Relaxed crystal structures

LaMg3P3 (P-31m), relaxed in r2SCAN:
{"group": "P-31m", "cell": {"a": 7.398, "c": 7.039}, "sites": [["La", "2c", "1/3", "2/3", 0], ["P", "6k", 0.3427, 0, 0.2585], ["Mg", "6k", 0.3258, 0, 0.6355]]}

NaLaMg4P4 (P2/c), relaxed in r2SCAN:
{"group": "P2/c", "cell": {"a": 7.077, "b": 8.525, "c": 7.382, "beta": 89.88}, "sites": [["La", "2e", 0, 0.1349, 0.25], ["Na", "2e", 0, 0.6206, 0.25], ["P", "4g", 0.2559, 0.1211, 0.5807], ["P", "4g", 0.2622, 0.629, 0.587], ["Mg", "4g", 0.6313, 0.1286, 0.5847], ["Mg", "4g", 0.6355, 0.6204, 0.5813]]}

KLaMg4P4 (P2/c), relaxed in r2SCAN:
{"group": "P2/c", "cell": {"a": 7.239, "b": 8.623, "c": 7.436, "beta": 89.75}, "sites": [["La", "2e", 0, 0.1332, 0.25], ["K", "2e", 0, 0.621, 0.25], ["P", "4g", 0.2585, 0.1173, 0.5789], ["P", "4g", 0.2716, 0.6337, 0.5887], ["Mg", "4g", 0.6281, 0.1263, 0.5851], ["Mg", "4g", 0.6318, 0.6226, 0.5802]]}

Na3LaAl2P4 (P2/c), relaxed in r2SCAN:
{"group": "P2/c", "cell": {"a": 7.143, "b": 8.339, "c": 7.55, "beta": 85.11}, "sites": [["La", "2e", 0, 0.1162, 0.25], ["Na", "2e", 0, 0.6234, 0.25], ["P", "4g", 0.227, 0.1444, 0.5555], ["P", "4g", 0.291, 0.6073, 0.6172], ["Na", "4g", 0.6285, 0.1325, 0.6022], ["Al", "4g", 0.6349, 0.6229, 0.5753]]}

Na3LaAl2P4 (P2/m), relaxed in r2SCAN:
{"group": "P2/m", "cell": {"a": 6.972, "b": 4.064, "c": 8.001, "beta": 86.82}, "sites": [["La", "1a", 0, 0, 0], ["Na", "1f", 0, 0.5, 0.5], ["P", "2m", 0.2463, 0, 0.3001], ["P", "2n", 0.2823, 0.5, 0.8736], ["Na", "2m", 0.6512, 0, 0.3582], ["Al", "2n", 0.6283, 0.5, 0.8396]]}

Na3LaAl2P4 (Cm), relaxed in r2SCAN:
{"group": "Im", "cell": {"a": 6.438, "b": 5.931, "c": 11.879, "beta": 91.42}, "sites": [["Al", "4b", 0, 0.2457, 0], ["P", "2a", 0.2068, 0, 0.1066], ["P", "2a", 0.7747, 0, 0.8843], ["P", "2a", 0.2846, 0, 0.5953], ["P", "2a", 0.682, 0, 0.3805], ["La", "2a", 0.1424, 0, 0.3511], ["Na", "2a", 0.8436, 0, 0.6436], ["Na", "2a", 0.2964, 0, 0.8377], ["Na", "2a", 0.6455, 0, 0.1311]]}
